Relaxed crystal structures

Ba4P2O (Pbca), no spin, relaxed in r2SCAN:
{"group": "Pbca", "cell": {"a": 7.208, "b": 16.668, "c": 7.458}, "sites": [["Ba", "8c", 0.2708, 0.0184, 0.2275], ["Ba", "8c", -0.0145, 0.1761, 0.9396], ["P", "8c", 0.0152, 0.1362, 0.5197], ["O", "4a", 0, 0, 0]]}

Bi2MoO6 (Cmce), relaxed in r2SCAN:
{"group": "Cmce", "cell": {"a": 5.374, "b": 16.632, "c": 5.387}, "sites": [["Bi", "8f", 0, 0.1726, 0.4769], ["Mo", "4a", 0, 0, 0], ["O", "8e", 0.25, 0.2499, 0.25], ["O", "8e", 0.25, 0.4813, 0.25], ["O", "8f", 0, 0.1099, 0.0766]]}

Ba2BiTaO6 (R-3), no spin, relaxed in r2SCAN:
{"group": "R-3", "cell": {"a": 6.094, "c": 14.716}, "sites": [["Ba", "6c", 0, 0, 0.2511], ["Bi", "3a", 0, 0, 0], ["Ta", "3b", 0, 0, 0.5], ["O", "18f", 0.03, 0.4618, 0.2445]]}
